Relaxed point defects in SnNb8O21 (P2/c)

Each is one defect in a periodic cell, named by the atoms that it adds and removes. Nearby atoms may have rearranged, and its site needn't be the most stable one. Unless it was free, the lattice is the bulk crystal's, which may come from another functional.

O in place of one Nb atom (Nb63O169Sn8, charge +3), loosely relaxed in r2SCAN:
240
Lattice="-0.3398 0 11.1555 -0.1699 -9.7872 5.5777 27.1644 0 -0.1131" pbc="T T T"
O 14.82 -0.342 0.292
Nb 16.455 -1.256 0.858
O 4.845 -0.26 1.299
O 22.207 -0.294 1.415
O 3.59 -2.786 1.849
Nb 10.553 -1.184 1.795
O 8.761 -2.09 1.955
O 25.737 -2.174 2.082
O 20.85 -2.948 2.165
O 15.837 -2.281 2.28
O 12.22 -0.189 2.288
O 24.486 -4.544 2.63
Nb 22.6 -3.64 2.752
Nb 4.389 -1.25 2.758
O 2.485 -0.342 2.875
O 19.483 -5.207 2.964
O 19.486 -0.295 3
O 14.773 -4.79 3.196
O 11.184 -2.567 3.163
O 6.127 -1.964 3.332
O 1.231 -2.713 3.425
O 18.242 -2.838 3.491
Nb 25.32 -6.081 3.561
Nb 16.375 -3.75 3.648
Nb 25.321 -1.189 3.555
O 9.794 -0.165 3.604
O 9.813 -5.199 3.677
O 23.374 -2.097 3.658
Nb 7.833 -1.235 3.749
Nb 7.846 -6.148 3.796
Sn 13.403 -1.099 4.025
O 27.028 -5.361 4.084
O 4.773 -4.593 4.093
O 27.025 -0.466 4.085
O 22.116 -4.624 4.204
Nb 19.092 -6.216 4.444
Sn 13.548 -5.979 4.401
Nb 19.081 -1.309 4.476
O 3.512 -6.96 4.629
O 17.188 -5.252 4.587
Nb 10.592 -3.682 4.562
O 3.513 -2.068 4.633
O 17.085 -0.385 4.55
Nb 1.591 -6.057 4.742
Nb 1.588 -1.157 4.744
O 8.779 -7.609 4.8
O 15.427 -7.362 4.817
O 8.739 -2.757 4.759
O 25.652 -7.625 4.874
O 25.653 -2.731 4.871
O 20.78 -6.91 4.979
O 12.323 -4.443 5
O 20.772 -2.003 4.971
O 15.804 -2.715 5.055
O 7.43 -0.221 5.219
O 7.526 -5.148 5.308
O 24.409 -5.262 5.417
O 24.405 -0.371 5.419
Nb 22.513 -6.168 5.54
Nb 22.514 -1.271 5.54
Nb 4.318 -8.496 5.554
Nb 4.299 -3.616 5.55
O 2.387 -9.406 5.663
O 2.397 -4.511 5.657
O 19.427 -9.574 5.784
O 12.738 -7.228 5.788
O 19.405 -4.704 5.816
O 14.653 -5.144 5.939
O 11.148 -2.174 5.887
O 14.624 -0.381 5.901
O 6.042 -7.77 6.063
O 6.054 -2.894 6.097
O 18.063 -7.122 6.209
O 1.146 -7.041 6.208
O 1.141 -2.147 6.207
Nb 25.231 -8.623 6.344
Nb 25.23 -3.72 6.345
O 18.156 -2.151 6.283
O 9.738 -9.328 6.432
Nb 16.305 -6.082 6.403
Nb 16.254 -1.193 6.419
O 23.292 -7.71 6.451
O 9.955 -4.388 6.521
O 23.289 -2.814 6.452
Nb 7.769 -8.438 6.6
Nb 7.732 -3.61 6.579
Sn 13.313 -8.896 6.721
Sn 13.379 -3.581 6.774
O 4.682 -5.138 6.88
O 26.942 -4.417 6.875
O 4.669 -0.249 6.867
O -0.215 -9.305 6.992
O 10.761 -5.481 7.031
O 22.044 -5.189 6.997
O 22.034 -0.291 6.992
Nb 19.006 -8.584 7.25
Nb 19.007 -3.655 7.259
Nb 10.469 -1.167 7.271
O 17.055 -9.531 7.371
O 3.432 -7.678 7.419
O 17.033 -4.613 7.393
O 3.411 -2.779 7.413
Nb 1.508 -8.585 7.529
Nb 1.493 -3.693 7.536
O 8.583 -2.064 7.491
O 8.45 -7.045 7.637
O 15.661 -7.187 7.725
O 25.566 -7.069 7.664
O 25.566 -2.171 7.662
O 20.669 -7.825 7.767
O 11.942 -4.907 7.781
O 20.685 -2.933 7.764
O 15.693 -2.309 7.825
O 12.102 -0.35 7.882
O 7.309 -9.581 7.978
O 7.34 -4.567 8.07
O 24.32 -9.436 8.206
O 24.322 -4.542 8.207
Nb 22.425 -8.534 8.324
Nb 4.24 -6.138 8.345
Nb 22.43 -3.642 8.331
Nb 4.166 -1.221 8.322
O 2.286 -0.335 8.448
O 14.392 -9.256 8.516
O 2.303 -5.227 8.456
O 19.309 -5.194 8.576
O 19.311 -0.303 8.557
O 14.386 -4.63 8.704
O 10.898 -2.56 8.749
O 5.951 -6.796 8.914
O 5.894 -1.974 8.87
O 18.002 -7.7 9.032
O 1.067 -7.601 8.997
O 1.051 -2.705 8.999
O 11.836 -7.356 9.148
Nb 25.143 -6.084 9.136
O 18.027 -2.834 9.094
Nb 25.14 -1.184 9.136
O 9.574 -0.303 9.144
Nb 16.164 -8.645 9.164
O 23.2 -6.991 9.236
Nb 16.126 -3.76 9.195
O 23.203 -2.097 9.241
Nb 7.751 -6.156 9.312
Nb 7.574 -1.235 9.31
O 9.518 -5.149 9.397
Sn 12.93 -5.734 9.562
Sn 13.213 -1.267 9.564
O 4.591 -9.483 9.66
O 26.85 -5.358 9.667
O 4.572 -4.571 9.665
O 26.841 -0.46 9.673
O 21.952 -9.517 9.78
O 21.948 -4.627 9.783
Nb 18.89 -6.206 10.036
Nb 18.895 -1.305 10.024
Nb 10.538 -8.488 10.115
O 16.912 -5.275 10.128
Nb 10.252 -3.622 10.131
O 3.343 -6.955 10.207
O 3.321 -2.057 10.211
O 16.96 -0.319 10.186
O 8.589 -7.626 10.33
Nb 1.415 -6.043 10.308
O 8.441 -2.73 10.345
Nb 1.401 -1.153 10.332
O 25.481 -2.736 10.448
O 25.48 -7.627 10.452
O 20.592 -2.002 10.543
O 15.602 -7.619 10.565
O 20.578 -6.905 10.557
O 15.61 -2.74 10.646
O 11.988 -9.536 10.732
O 11.927 -4.515 10.756
O 7.258 -0.2 10.752
O 7.24 -5.166 10.892
O 24.23 -5.267 10.997
O 24.234 -0.372 10.999
Nb 4.149 -8.49 11.118
Nb 22.326 -6.172 11.112
Nb 4.12 -3.592 11.125
Nb 22.327 -1.28 11.112
O 2.225 -9.399 11.236
O 2.22 -4.508 11.244
O 14.22 -5.544 11.33
O 19.207 -4.672 11.337
O 19.192 -9.549 11.354
O 10.819 -2.182 11.546
O 5.901 -7.781 11.638
O 10.889 -7.135 11.612
O 5.852 -2.88 11.696
O 0.978 -7.036 11.779
O 17.911 -7.045 11.84
O 0.965 -2.15 11.795
O 9.562 -9.399 11.927
Nb 25.049 -8.614 11.924
Nb 16.035 -6.117 11.947
Nb 25.052 -3.726 11.917
O 17.968 -2.148 11.868
O 23.112 -7.711 12.027
O 23.118 -2.818 12.025
Nb 7.612 -8.49 12.093
O 9.566 -4.537 12.13
Nb 7.521 -3.702 12.125
O 26.768 -9.307 12.455
Sn 13.19 -8.682 12.471
O 4.507 -5.153 12.456
O 26.768 -4.42 12.459
O 21.866 -5.195 12.571
Sn 13.178 -3.978 12.588
Nb 18.797 -8.54 12.834
Nb 18.831 -3.678 12.824
O 16.816 -4.603 12.892
O 16.863 -9.489 12.984
O 3.267 -7.678 12.994
Nb 10.307 -6.078 13.024
Nb 1.316 -8.574 13.089
Nb 1.318 -3.697 13.11
O 25.395 -7.067 13.24
O 8.466 -7 13.158
O 20.489 -7.832 13.345
O 15.533 -7.225 13.329
O 7.161 -9.506 13.553
O 12.114 -5.559 13.687
O 7.172 -4.603 13.688
O 24.142 -9.435 13.784
Nb 22.244 -8.527 13.908
Nb 4.048 -6.139 13.911
O 2.152 -5.233 14.029
O 14.364 -9.506 14.275
O 10.773 -7.547 14.459
O 5.809 -6.842 14.472
O 0.893 -7.597 14.565
O 17.87 -7.707 14.651
Nb 15.947 -8.631 14.792
O 23.033 -6.989 14.813
O 4.408 -9.481 15.236
O 21.783 -9.519 15.36
Nb 10.169 -8.736 15.723
O 11.828 -9.643 16.258

O in place of one Nb atom (Nb63O169Sn8, charge -1), loosely relaxed in r2SCAN:
240
Lattice="-0.3398 0 11.1555 -0.1699 -9.7872 5.5777 27.1644 0 -0.1131" pbc="T T T"
O 14.709 -0.164 0.598
Nb 16.358 -1.086 0.957
O 4.823 -0.294 1.214
O 22.222 -0.246 1.46
Nb 10.516 -1.411 1.726
O 3.576 -2.822 1.76
O 8.668 -2.17 1.764
O 25.74 -2.156 2.11
O 20.875 -2.86 2.277
O 12.3 -0.72 2.27
O 15.906 -2.114 2.429
O 24.506 -4.515 2.66
Nb 4.38 -1.285 2.689
Nb 22.587 -3.599 2.787
O 2.454 -0.37 2.805
O 10.976 -2.798 3.032
O 19.522 -5.098 3.102
O 19.489 -0.197 3.12
O 14.704 -4.451 3.215
O 6.062 -2.043 3.183
O 1.22 -2.737 3.358
O 9.756 -5.342 3.531
O 9.718 -0.372 3.521
Nb 25.32 -6.051 3.584
O 18.261 -2.729 3.63
Nb 25.318 -1.157 3.579
Nb 7.826 -6.205 3.672
Nb 16.327 -3.665 3.745
O 23.379 -2.062 3.702
Nb 7.792 -1.31 3.67
O 4.741 -4.652 4.01
Sn 13.496 -6.08 4.082
O -0.125 -5.357 4.181
Sn 13.381 -1.204 4.227
O -0.127 -0.465 4.181
O 22.143 -4.589 4.252
O 8.628 -2.796 4.532
O 3.509 -7.001 4.557
Nb 19.063 -6.098 4.553
Nb 10.523 -3.882 4.58
O 3.506 -2.101 4.557
Nb 19.057 -1.216 4.571
O 8.782 -7.687 4.675
Nb 1.611 -6.072 4.692
O 17.173 -5.175 4.692
Nb 1.604 -1.196 4.689
O 17.094 -0.276 4.663
O 25.654 -7.597 4.902
O 25.655 -2.703 4.9
O 12.27 -4.549 4.956
O 20.776 -6.836 5.071
O 7.361 -5.239 5.128
O 20.771 -1.939 5.056
O 7.349 -0.295 5.124
O 15.839 -7.51 5.19
O 15.831 -2.623 5.212
O 24.424 -5.234 5.445
O 24.419 -0.341 5.446
Nb 4.342 -8.534 5.486
Nb 4.376 -3.627 5.493
O 2.376 -9.44 5.595
Nb 22.498 -6.136 5.574
O 2.376 -4.543 5.601
Nb 22.502 -1.24 5.573
O 11.094 -2.259 5.77
O 19.41 -9.46 5.911
O 6.069 -7.856 5.925
O 14.675 -5.198 5.95
O 19.422 -4.569 5.909
O 6.078 -2.942 5.918
O 14.613 -0.313 6.027
O 1.142 -7.07 6.145
O 1.136 -2.175 6.149
O 12.389 -7.074 6.222
O 9.613 -4.445 6.212
O 9.75 -9.435 6.36
Nb 25.224 -8.593 6.371
O 18.174 -6.933 6.425
Nb 25.224 -3.696 6.369
O 18.172 -2.039 6.417
Nb 7.81 -8.565 6.493
O 23.29 -7.677 6.493
Nb 16.261 -6.026 6.538
Nb 7.853 -3.716 6.475
O 23.288 -2.783 6.491
Nb 16.246 -1.126 6.543
O 4.67 -5.171 6.8
Sn 13.361 -3.726 6.777
O 4.659 -0.29 6.79
O 26.938 -9.311 6.858
O 26.932 -4.423 6.859
O 11.528 -6.224 7.008
O 22.058 -5.142 7.04
O 22.053 -0.251 7.036
Sn 12.989 -8.861 7.149
Nb 10.52 -1.24 7.194
O 3.436 -7.714 7.339
O 3.424 -2.817 7.328
Nb 18.962 -8.466 7.365
Nb 18.966 -3.575 7.364
O 8.594 -2.113 7.392
O 17.031 -9.366 7.502
Nb 1.515 -8.608 7.464
O 8.436 -7.107 7.471
O 17.052 -4.488 7.516
Nb 1.51 -3.731 7.469
O 25.568 -7.047 7.691
O 25.568 -2.154 7.69
O 12.346 -5.339 7.778
O 7.267 -9.632 7.87
O 20.686 -7.761 7.873
O 20.692 -2.869 7.866
O 12.104 -0.396 7.93
O 15.647 -7.048 7.964
O 7.32 -4.627 7.963
O 15.725 -2.151 7.999
O 24.336 -9.406 8.238
O 24.335 -4.511 8.238
Nb 4.27 -6.183 8.278
Nb 4.189 -1.262 8.255
Nb 22.41 -8.492 8.359
O 2.288 -5.262 8.389
Nb 22.409 -3.601 8.361
O 2.285 -0.369 8.379
O 10.922 -2.76 8.527
O 11.489 -8.102 8.613
O 19.331 -5.114 8.689
O 19.33 -0.21 8.699
O 14.294 -9.204 8.805
O 5.951 -6.87 8.779
O 5.891 -2.049 8.762
O 1.061 -7.622 8.93
O 14.498 -4.452 8.851
O 1.063 -2.726 8.926
O 9.622 -0.426 9.092
O 18.005 -7.609 9.206
Nb 7.808 -6.224 9.166
Nb 25.134 -6.052 9.157
O 18.078 -2.727 9.219
Nb 7.614 -1.37 9.208
Nb 25.136 -1.163 9.159
Nb 16.1 -8.556 9.308
O 23.204 -6.955 9.28
O 9.578 -5.313 9.259
Nb 16.123 -3.659 9.332
O 23.202 -2.063 9.282
O 4.57 -9.52 9.578
O 26.858 -5.35 9.648
O 4.558 -4.622 9.585
O 26.853 -0.457 9.649
O 21.971 -9.482 9.826
Sn 13.279 -6.047 9.756
O 21.967 -4.593 9.827
Sn 13.23 -1.103 9.754
Nb 10.437 -8.653 10
Nb 10.387 -3.78 9.99
O 3.342 -6.985 10.127
Nb 18.874 -6.106 10.149
O 3.325 -2.095 10.137
O 8.528 -7.758 10.184
Nb 1.42 -6.076 10.245
O 8.464 -2.868 10.165
Nb 18.873 -1.214 10.154
O 16.968 -5.162 10.293
Nb 1.412 -1.187 10.267
O 16.961 -0.282 10.3
O 25.484 -7.596 10.477
O 25.482 -2.707 10.476
O 20.587 -6.839 10.644
O 12.057 -4.506 10.582
O 7.29 -0.316 10.646
O 7.212 -5.265 10.725
O 20.59 -1.941 10.655
O 11.928 -9.604 10.814
O 15.667 -7.506 10.766
O 15.604 -2.565 10.779
Nb 4.148 -8.522 11.047
O 24.243 -5.236 11.025
O 24.248 -0.341 11.026
Nb 4.128 -3.634 11.052
O 2.215 -9.435 11.173
Nb 22.319 -6.137 11.152
O 2.205 -4.543 11.176
Nb 22.321 -1.243 11.152
O 10.778 -2.243 11.346
O 10.849 -7.162 11.372
O 19.223 -9.466 11.471
O 19.242 -4.563 11.468
O 5.859 -2.942 11.545
O 5.866 -7.834 11.553
O 14.456 -5.207 11.624
O 0.974 -7.069 11.712
O 0.955 -2.182 11.723
O 9.473 -9.519 11.917
Nb 25.052 -8.587 11.946
O 9.521 -4.613 11.942
Nb 25.047 -3.698 11.947
Nb 7.591 -8.587 12.029
O 18.008 -6.935 12.007
Nb 7.541 -3.801 11.961
O 17.98 -2.03 12.016
O 23.117 -7.677 12.065
Nb 16.087 -6.003 12.127
O 23.118 -2.783 12.067
O 26.763 -9.313 12.429
O 4.489 -5.181 12.379
O 26.756 -4.43 12.434
Sn 13.112 -8.656 12.524
Sn 13.124 -3.736 12.477
O 21.883 -5.144 12.615
Nb 18.808 -8.465 12.942
O 3.252 -7.71 12.919
Nb 10.316 -6.134 12.854
Nb 18.807 -3.552 12.925
Nb 1.331 -8.598 13.042
O 8.413 -7.086 12.992
O 16.892 -9.386 13.075
O 16.901 -4.478 13.079
Nb 1.326 -3.726 13.052
O 25.398 -7.05 13.268
O 11.971 -5.335 13.342
O 20.535 -7.765 13.432
O 7.14 -9.582 13.496
O 7.144 -4.701 13.517
O 15.558 -7.064 13.56
O 24.164 -9.408 13.813
Nb 22.251 -8.494 13.944
Nb 4.06 -6.171 13.851
O 2.12 -5.27 13.957
O 10.773 -7.592 14.318
O 5.775 -6.939 14.324
O 14.332 -9.38 14.441
O 0.884 -7.623 14.507
O 17.923 -7.625 14.784
Nb 15.978 -8.561 14.893
O 23.038 -6.957 14.86
O 4.401 -9.534 15.16
O 21.8 -9.487 15.405
Nb 10.136 -8.776 15.626
O 11.842 -9.391 16.346

O in place of one Nb atom (Nb63O169Sn8, charge -3), loosely relaxed in r2SCAN:
240
Lattice="-0.3398 0 11.1555 -0.1699 -9.7872 5.5777 27.1644 0 -0.1131" pbc="T T T"
O 14.781 -0.436 0.439
Nb 16.411 -1.214 0.896
O 4.808 -0.252 1.239
O 22.246 -0.292 1.452
O 3.575 -2.788 1.79
O 8.68 -2.066 1.808
Nb 10.61 -1.237 1.763
O 25.751 -2.174 2.102
O 20.878 -2.933 2.265
O 12.269 -0.393 2.26
O 15.946 -2.255 2.375
O 24.52 -4.541 2.65
Nb 4.385 -1.249 2.718
Nb 22.587 -3.63 2.772
O 2.449 -0.338 2.832
O 19.553 -5.199 3.08
O 10.992 -2.623 3.107
O 19.535 -0.308 3.08
O 14.709 -4.531 3.19
O 6.068 -1.974 3.206
O 1.215 -2.71 3.381
O 9.692 -0.282 3.533
Nb 25.326 -6.076 3.573
O 9.736 -5.222 3.588
O 18.289 -2.828 3.608
Nb 25.324 -1.184 3.573
Nb 7.818 -6.103 3.741
Nb 16.335 -3.751 3.698
O 23.391 -2.093 3.691
Nb 7.799 -1.199 3.7
Sn 13.401 -6.07 4.041
O 4.727 -4.6 4.032
O 27.031 -5.353 4.076
Sn 13.333 -1.162 4.114
O 27.029 -0.461 4.077
O 22.162 -4.627 4.243
Nb 19.073 -6.189 4.525
Nb 19.064 -1.303 4.532
O 3.499 -6.959 4.582
Nb 10.508 -3.744 4.617
O 8.595 -2.7 4.559
O 3.494 -2.063 4.578
O 8.722 -7.575 4.722
Nb 1.607 -6.042 4.718
O 17.185 -5.275 4.667
Nb 1.602 -1.161 4.716
O 17.177 -0.388 4.687
O 25.668 -7.624 4.892
O 12.256 -4.465 4.918
O 25.668 -2.73 4.892
O 20.805 -6.902 5.056
O 20.801 -2.008 5.054
O 15.86 -7.619 5.176
O 7.324 -5.125 5.178
O 15.84 -2.709 5.167
O 7.353 -0.209 5.176
O 24.441 -5.265 5.441
O 24.439 -0.37 5.44
Nb 4.346 -8.488 5.521
Nb 4.363 -3.588 5.526
O 2.365 -9.404 5.619
Nb 22.504 -6.173 5.558
O 2.364 -4.509 5.624
Nb 22.502 -1.281 5.557
O 11.042 -2.152 5.845
O 19.44 -9.557 5.867
O 11.55 -7.147 5.925
O 14.665 -5.285 5.945
O 19.445 -4.658 5.877
O 6.033 -7.769 5.971
O 6.029 -2.848 5.952
O 14.605 -0.416 6.061
O 1.134 -7.039 6.171
O 1.134 -2.146 6.173
O 9.562 -4.284 6.25
O 9.678 -9.379 6.389
Nb 25.232 -8.622 6.357
O 18.201 -7.032 6.394
Nb 25.234 -3.725 6.359
O 18.201 -2.142 6.396
O 23.309 -7.712 6.482
Nb 16.262 -6.12 6.488
Nb 7.81 -3.598 6.539
O 23.307 -2.818 6.482
Nb 16.247 -1.213 6.492
Nb 7.805 -8.45 6.555
O 11.121 -6.087 6.809
O 4.659 -5.13 6.825
Sn 13.337 -3.804 6.776
O 4.65 -0.246 6.821
Sn 13.245 -8.612 6.901
O -0.213 -9.312 6.982
O 22.077 -5.183 7.031
O -0.215 -4.418 6.984
O 22.08 -0.29 7.03
Nb 18.982 -8.569 7.318
Nb 18.978 -3.665 7.33
Nb 10.479 -1.152 7.299
O 3.426 -7.68 7.366
O 3.424 -2.781 7.365
O 17.078 -9.477 7.468
Nb 1.513 -8.58 7.49
O 8.394 -6.989 7.516
O 12.282 -5.568 7.506
O 17.081 -4.593 7.467
Nb 1.515 -3.698 7.498
O 8.549 -2.011 7.451
O 25.582 -7.067 7.679
O 25.581 -2.173 7.681
O 20.709 -7.833 7.834
O 20.705 -2.932 7.844
O 7.226 -9.515 7.926
O 12.124 -0.357 7.877
O 15.76 -7.145 7.966
O 7.261 -4.542 8.001
O 15.758 -2.27 7.954
O 24.351 -9.434 8.227
O 24.35 -4.54 8.227
Nb 22.42 -8.527 8.347
Nb 4.262 -6.145 8.307
Nb 22.418 -3.633 8.348
Nb 4.234 -1.236 8.299
O 2.282 -5.232 8.415
O 2.285 -0.339 8.41
O 10.893 -2.671 8.606
O 19.369 -5.199 8.658
O 19.366 -0.31 8.659
O 11.179 -7.632 8.797
O 5.927 -6.817 8.829
O 14.476 -4.59 8.755
O 5.935 -1.951 8.791
O 14.528 -9.471 8.89
O 1.056 -7.599 8.956
O 1.061 -2.703 8.955
Nb 25.147 -6.08 9.148
O 18.127 -7.724 9.185
O 18.097 -2.837 9.18
Nb 25.148 -1.186 9.151
O 9.604 -0.279 9.201
Nb 16.155 -8.657 9.274
O 23.22 -6.987 9.267
Nb 7.768 -6.098 9.253
O 9.531 -5.187 9.278
Nb 16.097 -3.795 9.257
O 23.219 -2.093 9.268
Nb 7.671 -1.22 9.307
Sn 13.038 -6.216 9.529
O 4.562 -9.483 9.608
O 4.55 -4.577 9.608
O 26.854 -5.35 9.656
Sn 13.234 -1.152 9.699
O 26.853 -0.457 9.656
O 21.991 -9.522 9.818
O 21.992 -4.627 9.818
Nb 10.368 -8.566 10.067
Nb 18.894 -6.201 10.104
Nb 10.377 -3.709 10.07
Nb 18.883 -1.322 10.095
O 3.332 -6.952 10.155
O 16.996 -5.284 10.245
O 8.464 -2.748 10.236
O 3.329 -2.058 10.159
O 17.002 -0.388 10.25
O 8.479 -7.649 10.255
Nb 1.422 -6.048 10.281
Nb 1.423 -1.151 10.29
O 25.499 -7.623 10.468
O 12.04 -4.557 10.508
O 25.496 -2.731 10.469
O 20.634 -6.902 10.625
O 20.627 -2.01 10.628
O 12.001 -9.467 10.706
O 15.664 -2.735 10.732
O 7.21 -0.217 10.725
O 15.701 -7.622 10.762
O 7.2 -5.137 10.766
O 24.265 -5.264 11.017
O 24.266 -0.372 11.019
Nb 4.15 -8.488 11.084
Nb 22.33 -6.175 11.137
Nb 4.14 -3.597 11.088
Nb 22.324 -1.282 11.133
O 2.206 -9.402 11.197
O 2.2 -4.511 11.2
O 19.286 -9.553 11.449
O 19.283 -4.654 11.44
O 10.832 -2.208 11.433
O 10.829 -7.1 11.474
O 5.84 -7.765 11.595
O 14.465 -5.295 11.625
O 5.839 -2.873 11.583
O 0.97 -7.043 11.741
O 0.961 -2.153 11.744
Nb 25.063 -8.619 11.936
Nb 25.055 -3.725 11.937
O 9.455 -9.424 12.006
O 18.053 -7.03 11.975
O 9.497 -4.517 11.974
O 18.034 -2.143 11.963
Nb 7.579 -8.498 12.094
O 23.139 -7.711 12.059
Nb 16.077 -6.106 12.053
Nb 7.565 -3.643 12.057
O 23.135 -2.818 12.059
Sn 13.143 -8.669 12.446
O 4.48 -5.143 12.404
O 26.772 -4.427 12.445
Sn 13.187 -3.787 12.402
O -0.384 -9.313 12.557
O 21.906 -5.184 12.608
Nb 18.82 -8.558 12.898
O 3.247 -7.674 12.95
Nb 10.281 -6.061 12.902
Nb 18.809 -3.667 12.889
O 16.921 -9.481 13.043
O 8.374 -6.968 13.033
O 16.932 -4.587 13.043
Nb 1.338 -8.58 13.077
Nb 1.326 -3.694 13.075
O 25.412 -7.068 13.258
O 20.546 -7.827 13.418
O 11.959 -5.264 13.363
O 15.609 -7.147 13.541
O 7.112 -9.462 13.565
O 7.128 -4.596 13.562
O 24.182 -9.434 13.805
Nb 22.255 -8.526 13.928
Nb 4.06 -6.132 13.883
O 2.113 -5.237 13.984
O 10.736 -7.515 14.29
O 14.368 -9.453 14.401
O 5.769 -6.861 14.372
O 0.88 -7.601 14.536
Nb 16 -8.643 14.85
O 17.958 -7.724 14.765
O 23.053 -6.987 14.848
O 4.389 -9.486 15.186
O 21.821 -9.522 15.397
Nb 10.21 -8.568 15.754
O 11.894 -9.395 16.205
